Relaxed crystal structures

Sr2CuSn6 (Amm2), relaxed in r2SCAN:
{"group": "Amm2", "cell": {"a": 4.578, "b": 4.499, "c": 24.8}, "sites": [["Sr", "2a", 0, 0, 0], ["Sr", "2a", 0, 0, 0.3357], ["Cu", "2b", 0.5, 0, 0.5561], ["Sn", "2a", 0, 0, 0.6115], ["Sn", "2a", 0, 0, 0.7274], ["Sn", "2b", 0.5, 0, 0.1117], ["Sn", "2b", 0.5, 0, 0.2278], ["Sn", "2b", 0.5, 0, 0.4524], ["Sn", "2b", 0.5, 0, 0.882]]}

CaCu4Al2 (I4/mmm), relaxed in r2SCAN:
{"group": "I4/mmm", "cell": {"a": 6.352, "c": 5.164}, "sites": [["Ca", "2a", 0, 0, 0], ["Cu", "8h", 0.309, 0.309, 0], ["Al", "4d", 0, 0.5, 0.25]]}

SrLa2Cu6 (P6/mmm), relaxed in r2SCAN:
{"group": "P6/mmm", "cell": {"a": 7.418, "c": 3.976}, "sites": [["Sr", "1a", 0, 0, 0], ["La", "2c", "1/3", "2/3", 0], ["Cu", "6k", 0.3354, 0, 0.5]]}

SrLa2Cu6 (P6/mmm), relaxed in LDA:
{"group": "P6/mmm", "cell": {"a": 7.271, "c": 3.818}, "sites": [["Sr", "1a", 0, 0, 0], ["La", "2c", "1/3", "2/3", 0], ["Cu", "6k", 0.3349, 0, 0.5]]}
